Relaxed structures: Fm-3m SrF2(111) on P21 HfZrO4(001) [ferroelectric hafnia (100)]

5 cells of SrF2(111) on 3 of HfZrO4(001), with [1-21] along [110]; the film is strained by +5.0% and +1.0% in the plane and −2.4% along its normal. The learned potential PET-MAD placed the film on the substrate, for up to three pairs of terminations. DFT then relaxed up to 6 Å on each side of the interface, with the rest of the substrate held and the rest of the film rigid, and the same atoms of each slab alone.

The interface (60 F, 24 Hf, 96 O, 30 Sr and 24 Zr atoms), relaxed in r2SCAN+rVV10:
234
Lattice="5.0394 5.0603 0 -10.0787 5.0603 0 0 0 53.76" pbc="T T F"
O 0.007 1.216 7.068
O -5.032 6.276 7.068
O 0.007 6.276 7.068
O -7.593 3.902 7.258
O -2.554 3.902 7.258
O 2.485 3.902 7.258
Hf -3.832 2.496 7.997
Hf 1.207 2.496 7.997
Hf -3.832 7.556 7.997
Hf -6.269 5.092 8.18
Hf -1.23 5.092 8.18
Hf 3.809 5.092 8.18
O -2.33 1.572 8.864
O -7.369 6.633 8.864
O -2.33 6.633 8.864
O -4.938 3.769 9.105
O 0.101 3.769 9.105
O -4.938 8.83 9.105
O 0.096 1.246 9.651
O -4.943 6.306 9.651
O 0.096 6.306 9.651
O -7.303 4.206 9.993
O -2.263 4.206 9.993
O 2.776 4.206 9.993
Zr -1.208 2.51 10.608
Zr -6.247 7.57 10.608
Zr -1.208 7.57 10.608
Zr -8.889 5.065 10.899
Zr -3.85 5.065 10.899
Zr 1.189 5.065 10.899
O -2.867 1.769 11.489
O -7.906 6.83 11.489
O -2.867 6.83 11.489
O -5.218 3.786 11.922
O -0.178 3.786 11.922
O -5.218 8.846 11.922
O -0.197 1.26 12.227
O -5.236 6.321 12.227
O -0.196 6.321 12.227
O -7.907 4.335 12.705
O -2.868 4.335 12.705
O 2.172 4.335 12.705
Hf -3.877 2.516 13.227
Hf 1.163 2.516 13.227
Hf -3.877 7.576 13.227
Hf -6.209 5.046 13.563
Hf -1.169 5.046 13.563
Hf 3.87 5.046 13.563
O -2.178 1.805 14.085
O -7.218 6.865 14.085
O -2.179 6.865 14.085
O -4.838 3.782 14.61
O 0.201 3.782 14.61
O -4.838 8.843 14.61
O 0.192 1.254 14.78
O -4.847 6.314 14.78
O 0.192 6.314 14.78
O -7.185 4.362 15.323
O -2.145 4.362 15.323
O 2.894 4.362 15.323
Zr -1.181 2.51 15.853
Zr -6.22 7.57 15.853
Zr -1.181 7.57 15.853
Zr -8.904 5.04 16.183
Zr -3.864 5.04 16.183
Zr 1.175 5.04 16.183
O -2.9 1.832 16.714
O -7.939 6.892 16.714
O -2.9 6.892 16.714
O -5.237 3.784 17.257
O -0.197 3.784 17.257
O -5.237 8.844 17.257
O -0.206 1.252 17.427
O -5.246 6.313 17.427
O -0.206 6.313 17.427
O -7.906 4.335 17.952
O -2.866 4.335 17.952
O 2.173 4.335 17.952
Hf -3.876 2.516 18.474
Hf 1.164 2.516 18.474
Hf -3.876 7.576 18.474
Hf -6.208 5.046 18.809
Hf -1.168 5.046 18.809
Hf 3.871 5.046 18.809
O -2.177 1.805 19.331
O -7.217 6.865 19.331
O -2.177 6.865 19.331
O -4.837 3.782 19.857
O 0.202 3.782 19.857
O -4.837 8.843 19.857
O 0.193 1.254 20.027
O -4.846 6.314 20.027
O 0.193 6.314 20.027
O -7.183 4.362 20.57
O -2.144 4.362 20.57
O 2.895 4.362 20.57
Zr -1.18 2.51 21.1
Zr -6.219 7.57 21.1
Zr -1.18 7.57 21.1
Zr -8.902 5.04 21.43
Zr -3.863 5.04 21.43
Zr 1.176 5.04 21.43
O -2.899 1.832 21.961
O -7.938 6.892 21.961
O -2.899 6.892 21.961
O -5.239 3.795 22.476
O -0.183 3.785 22.456
O -5.229 8.85 22.459
O -0.206 1.247 22.724
O -5.242 6.322 22.739
O -0.184 6.314 22.714
O -7.892 4.332 23.193
O -2.844 4.29 23.165
O 2.196 4.291 23.206
Hf -3.87 2.538 23.744
Hf 1.17 2.523 23.741
Hf -3.87 7.602 23.736
Hf 3.846 5.04 24.063
Hf -6.227 5.071 24.08
Hf -1.191 5.055 24.051
O -2.223 6.826 24.554
O -2.28 1.678 24.654
O -7.286 6.792 24.709
O 0.156 3.799 24.997
O -4.894 8.851 25.024
O -4.88 3.814 25.051
O 0.112 1.302 25.367
O 0.121 6.318 25.4
O -4.841 6.292 25.46
O -2.282 4.256 25.746
O -7.312 4.257 25.802
O 2.874 4.195 25.914
Zr -1.245 7.641 26.324
Zr -1.235 2.633 26.437
Zr -6.118 7.557 26.501
Zr 1.282 5.114 26.628
Zr -8.912 5.173 26.605
Zr -3.851 4.942 26.797
O -2.869 1.812 27.295
O -2.522 6.578 27.34
O -0.13 4.002 27.519
O -7.574 6.476 27.504
O -4.934 8.871 27.62
O -5.213 3.635 27.72
F -0.173 1.356 28.016
F -4.997 6.312 28.115
F -2.741 4.309 28.542
F 2.031 4.758 28.711
Sr -3.86 2.466 29.648
Sr 0.409 3.258 29.718
Sr 4.185 4.547 29.732
Sr -6.567 5.238 29.682
Sr -2.641 6.515 29.776
F -3.597 8.966 30.315
F -0.351 5.502 30.35
F -7.325 7.643 30.404
F -1.454 1.775 30.451
F -4.323 5.002 30.544
F -1.031 8.092 30.511
F -3.684 2.39 32.125
F -6.764 5.461 32.145
F 0.364 3.372 32.156
F 4.311 4.457 32.151
F -2.718 6.457 32.241
Sr 2.683 2.712 32.946
Sr -4.417 4.736 32.934
Sr -0.371 5.805 32.883
Sr -3.355 8.804 32.894
Sr -1.387 1.747 32.956
F 0.976 1.044 33.697
F -6.079 3.068 33.697
F -2.047 4.08 33.697
F 1.984 5.092 33.697
F -5.071 7.116 33.697
F -1.363 1.73 35.387
F 2.669 2.742 35.387
F -4.386 4.766 35.387
F -0.355 5.778 35.387
F -3.378 8.815 35.387
Sr 0.983 1.049 36.168
Sr -6.072 3.073 36.168
Sr -2.041 4.085 36.168
Sr 1.991 5.097 36.168
Sr -5.064 7.121 36.168
F -3.727 2.393 36.95
F 0.304 3.405 36.95
F 4.336 4.417 36.95
F -6.751 5.429 36.95
F -2.719 6.441 36.95
F 0.989 1.056 38.64
F -6.066 3.08 38.64
F -2.034 4.092 38.64
F 1.997 5.104 38.64
F -5.058 7.128 38.64
Sr -3.721 2.398 39.421
Sr 0.311 3.41 39.421
Sr 4.342 4.422 39.421
Sr -6.744 5.434 39.421
Sr -2.713 6.446 39.421
F -1.375 1.719 40.203
F 2.656 2.731 40.203
F -4.399 4.755 40.203
F -0.368 5.767 40.203
F -3.391 8.803 40.203
F -3.714 2.405 41.893
F 0.317 3.417 41.893
F 4.349 4.429 41.893
F -6.738 5.441 41.893
F -2.706 6.453 41.893
Sr -1.364 1.723 42.676
Sr 2.668 2.735 42.676
Sr -4.387 4.759 42.676
Sr -0.356 5.771 42.676
Sr -3.379 8.807 42.676
F 0.975 1.043 43.465
F -6.08 3.067 43.465
F -2.048 4.079 43.465
F 1.983 5.091 43.465
F -5.072 7.115 43.465
F -1.352 1.746 45.124
F 2.679 2.758 45.124
F -4.376 4.782 45.124
F -0.345 5.794 45.124
F -3.368 8.83 45.124
Sr 0.993 1.065 45.91
Sr -6.062 3.089 45.91
Sr -2.031 4.101 45.91
Sr 2.001 5.113 45.91
Sr -5.054 7.138 45.91
F -3.71 2.419 46.663
F 0.321 3.432 46.663
F 4.353 4.444 46.663
F -6.734 5.456 46.663
F -2.702 6.468 46.663

The strained slab of Fm-3m SrF2(111) alone (60 F and 30 Sr atoms), relaxed in r2SCAN+rVV10:
90
Lattice="5.0394 5.0603 0 -10.0787 5.0603 0 0 0 32" pbc="T T F"
F 0.959 1.039 7.135
F -6.095 3.064 7.132
F -2.065 4.077 7.133
F 1.966 5.088 7.133
F -5.09 7.11 7.131
Sr -3.745 2.396 7.886
Sr 0.287 3.41 7.885
Sr 4.319 4.42 7.886
Sr -6.767 5.432 7.885
Sr -2.738 6.443 7.884
F -1.4 1.712 8.672
F 2.633 2.725 8.672
F -4.421 4.747 8.672
F -0.391 5.76 8.672
F -3.415 8.796 8.671
F -3.726 2.416 10.329
F 0.306 3.427 10.329
F 4.337 4.44 10.329
F -6.749 5.451 10.328
F -2.718 6.464 10.328
Sr -1.382 1.735 11.12
Sr 2.649 2.747 11.12
Sr -4.406 4.771 11.121
Sr -0.375 5.783 11.121
Sr -3.398 8.819 11.12
F 0.964 1.053 11.903
F -6.091 3.078 11.903
F -2.059 4.09 11.903
F 1.972 5.102 11.903
F -5.083 7.126 11.903
F -1.375 1.74 13.593
F 2.657 2.752 13.593
F -4.398 4.776 13.593
F -0.367 5.788 13.593
F -3.39 8.824 13.593
Sr 0.97 1.058 14.374
Sr -6.085 3.082 14.374
Sr -2.053 4.095 14.374
Sr 1.978 5.107 14.374
Sr -5.077 7.131 14.374
F -3.739 2.403 15.156
F 0.292 3.415 15.156
F 4.324 4.427 15.156
F -6.763 5.439 15.156
F -2.731 6.451 15.156
F 0.977 1.065 16.846
F -6.078 3.089 16.846
F -2.047 4.101 16.846
F 1.985 5.113 16.846
F -5.07 7.138 16.846
Sr -3.733 2.408 17.627
Sr 0.298 3.42 17.627
Sr 4.33 4.432 17.627
Sr -6.757 5.444 17.627
Sr -2.725 6.456 17.627
F -1.388 1.728 18.409
F 2.644 2.74 18.409
F -4.411 4.764 18.409
F -0.38 5.776 18.409
F -3.403 8.813 18.409
F -3.726 2.414 20.099
F 0.305 3.427 20.099
F 4.337 4.439 20.099
F -6.75 5.451 20.099
F -2.719 6.463 20.099
Sr -1.376 1.733 20.882
Sr 2.656 2.745 20.882
Sr -4.399 4.769 20.882
Sr -0.368 5.781 20.882
Sr -3.392 8.817 20.882
F 0.963 1.052 21.672
F -6.092 3.076 21.672
F -2.061 4.088 21.672
F 1.971 5.101 21.672
F -5.084 7.125 21.672
F -1.365 1.756 23.331
F 2.667 2.768 23.331
F -4.388 4.792 23.331
F -0.357 5.804 23.331
F -3.38 8.84 23.331
Sr 0.981 1.075 24.116
Sr -6.074 3.099 24.116
Sr -2.043 4.111 24.116
Sr 1.988 5.123 24.116
Sr -5.067 7.147 24.116
F -3.723 2.429 24.869
F 0.309 3.441 24.869
F 4.34 4.453 24.869
F -6.746 5.465 24.869
F -2.715 6.477 24.869

The interface (60 F, 24 Hf, 96 O, 30 Sr and 24 Zr atoms), relaxed in r2SCAN+rVV10:
234
Lattice="5.0394 5.0603 0 -10.0787 5.0603 0 0 0 53.76" pbc="T T F"
O -0.033 1.251 7.082
O -5.072 6.311 7.082
O -0.033 6.311 7.082
O -7.528 3.938 7.256
O -2.488 3.938 7.256
O 2.551 3.938 7.256
Zr -1.22 2.526 8.039
Zr -6.26 7.587 8.039
Zr -1.22 7.587 8.039
Zr -8.858 5.111 8.19
Zr -3.819 5.111 8.19
Zr 1.22 5.111 8.19
O -2.753 1.614 8.893
O -7.792 6.674 8.893
O -2.753 6.674 8.893
O -5.121 3.786 9.163
O -0.081 3.786 9.163
O -5.121 8.847 9.163
O -0.124 1.265 9.686
O -5.163 6.325 9.686
O -0.124 6.325 9.686
O -7.767 4.186 10.01
O -2.727 4.186 10.01
O 2.312 4.186 10.01
Hf -3.839 2.529 10.617
Hf 1.201 2.529 10.617
Hf -3.839 7.589 10.617
Hf -6.219 5.081 10.935
Hf -1.18 5.081 10.935
Hf 3.86 5.081 10.935
O -2.212 1.747 11.511
O -7.251 6.807 11.511
O -2.212 6.807 11.511
O -4.85 3.791 11.92
O 0.189 3.791 11.92
O -4.85 8.852 11.92
O 0.182 1.266 12.237
O -4.858 6.327 12.237
O 0.182 6.327 12.237
O -7.185 4.362 12.723
O -2.145 4.362 12.723
O 2.894 4.362 12.723
Zr -1.181 2.51 13.254
Zr -6.22 7.57 13.254
Zr -1.181 7.57 13.254
Zr -8.904 5.04 13.584
Zr -3.864 5.04 13.584
Zr 1.175 5.04 13.584
O -2.9 1.832 14.114
O -7.939 6.892 14.114
O -2.9 6.892 14.114
O -5.237 3.784 14.657
O -0.197 3.784 14.657
O -5.237 8.844 14.657
O -0.206 1.252 14.827
O -5.246 6.313 14.827
O -0.206 6.313 14.827
O -7.906 4.335 15.353
O -2.866 4.335 15.353
O 2.173 4.335 15.353
Hf -3.876 2.516 15.874
Hf 1.164 2.516 15.874
Hf -3.876 7.576 15.874
Hf -6.208 5.046 16.21
Hf -1.168 5.046 16.21
Hf 3.871 5.046 16.21
O -2.177 1.805 16.732
O -7.217 6.865 16.732
O -2.177 6.865 16.732
O -4.837 3.782 17.258
O 0.202 3.782 17.258
O -4.837 8.843 17.258
O 0.193 1.254 17.427
O -4.846 6.314 17.427
O 0.193 6.314 17.427
O -7.183 4.362 17.97
O -2.144 4.362 17.97
O 2.895 4.362 17.97
Zr -1.18 2.51 18.501
Zr -6.219 7.57 18.501
Zr -1.18 7.57 18.501
Zr -8.902 5.04 18.831
Zr -3.863 5.04 18.831
Zr 1.176 5.04 18.831
O -2.899 1.832 19.361
O -7.938 6.892 19.361
O -2.899 6.892 19.361
O -5.236 3.784 19.904
O -0.196 3.784 19.904
O -5.236 8.844 19.904
O -0.205 1.252 20.074
O -5.245 6.313 20.074
O -0.205 6.313 20.074
O -7.905 4.335 20.599
O -2.865 4.335 20.599
O 2.174 4.335 20.599
Hf -3.874 2.516 21.121
Hf 1.165 2.516 21.121
Hf -3.874 7.576 21.121
Hf -6.206 5.046 21.457
Hf -1.167 5.046 21.457
Hf 3.872 5.046 21.457
O -2.176 1.805 21.979
O -7.216 6.865 21.979
O -2.176 6.865 21.979
O -4.843 3.788 22.463
O 0.198 3.784 22.482
O -4.852 8.844 22.483
O 0.195 1.244 22.715
O -4.854 6.32 22.697
O 0.172 6.307 22.751
O -7.206 4.332 23.219
O -2.15 4.329 23.226
O 2.868 4.346 23.221
Zr -1.16 2.503 23.773
Zr -6.237 7.597 23.768
Zr -1.189 7.588 23.767
Zr -3.839 5.063 24.019
Zr -8.899 5.044 24.101
Zr 1.187 5.039 24.121
O -2.881 1.812 24.632
O -2.835 6.818 24.635
O -7.904 6.828 24.668
O -5.167 3.812 25.026
O -0.129 3.759 25.076
O -5.169 8.842 25.083
O -5.217 6.314 25.344
O -0.229 1.235 25.427
O -0.177 6.287 25.549
O -7.82 4.222 25.901
O 2.321 4.203 25.871
O -2.821 4.295 25.927
Hf -3.856 2.588 26.371
Hf 1.184 2.56 26.448
Hf -3.861 7.579 26.41
Hf -6.174 5.08 26.625
Hf 3.87 5.028 26.795
Hf -1.279 5.106 26.823
O -2.553 1.584 27.43
O -7.333 6.615 27.381
O -2.296 6.792 27.4
O -5.157 3.59 27.638
O 0.225 3.977 27.623
O -4.947 8.721 27.669
F 0.233 1.248 27.851
F -4.774 6.124 27.927
F -1.783 4.72 28.928
F 3.067 4.684 28.871
Sr 0.768 5.347 29.644
Sr -6.258 7.513 29.569
Sr -2.654 8.287 29.644
Sr -4.049 4.295 29.753
Sr -0.665 1.587 29.917
F -6.331 5.126 30.271
F 1.212 3.04 30.43
F -0.63 7.259 30.377
F -2.875 2.163 30.491
F -4.746 9.484 30.486
F -4.027 6.615 30.561
F 0.486 5.353 32.092
F -6.57 7.529 32.081
F -3.563 4.415 32.159
F -2.542 8.511 32.179
F -0.585 1.459 32.278
Sr -1.892 6.198 32.839
Sr 1.181 3.098 32.939
Sr -5.927 5.183 32.855
Sr -4.866 9.158 32.909
Sr -2.945 2.108 32.967
F -5.237 2.784 33.686
F -1.206 3.796 33.686
F 2.826 4.808 33.686
F -8.261 5.82 33.686
F -4.229 6.832 33.686
F -2.898 2.098 35.376
F 1.133 3.11 35.376
F -5.922 5.134 35.376
F -1.89 6.146 35.376
F -4.914 9.182 35.376
Sr -5.243 2.779 36.158
Sr -1.212 3.791 36.158
Sr 2.819 4.803 36.158
Sr -8.267 5.815 36.158
Sr -4.236 6.827 36.158
F -0.534 1.435 36.939
F -3.557 4.471 36.939
F 0.474 5.483 36.939
F -6.581 7.507 36.939
F -2.549 8.519 36.939
F -5.25 2.773 38.629
F -1.218 3.784 38.629
F 2.813 4.797 38.629
F -8.273 5.809 38.629
F -4.242 6.821 38.629
Sr -0.54 1.43 39.411
Sr -3.564 4.466 39.411
Sr 0.468 5.478 39.411
Sr -6.587 7.502 39.411
Sr -2.556 8.514 39.411
F -2.885 2.109 40.192
F 1.146 3.122 40.192
F -5.909 5.146 40.192
F -1.877 6.158 40.192
F -4.901 9.194 40.192
F -0.546 1.423 41.882
F -3.57 4.459 41.882
F 0.461 5.471 41.882
F -6.594 7.495 41.882
F -2.562 8.508 41.882
Sr -2.897 2.105 42.665
Sr 1.134 3.117 42.665
Sr -5.921 5.141 42.665
Sr -1.889 6.153 42.665
Sr -4.913 9.189 42.665
F -5.236 2.785 43.455
F -1.204 3.797 43.455
F 2.827 4.809 43.455
F -8.259 5.821 43.455
F -4.228 6.833 43.455
F -2.908 2.082 45.114
F 1.123 3.094 45.114
F -5.932 5.118 45.114
F -1.9 6.13 45.114
F -4.924 9.166 45.114
Sr -5.254 2.763 45.9
Sr -1.222 3.775 45.9
Sr 2.809 4.787 45.9
Sr -8.277 5.799 45.9
Sr -4.246 6.811 45.9
F -0.55 1.409 46.652
F -3.574 4.445 46.652
F 0.457 5.457 46.652
F -6.598 7.481 46.652
F -2.566 8.493 46.652
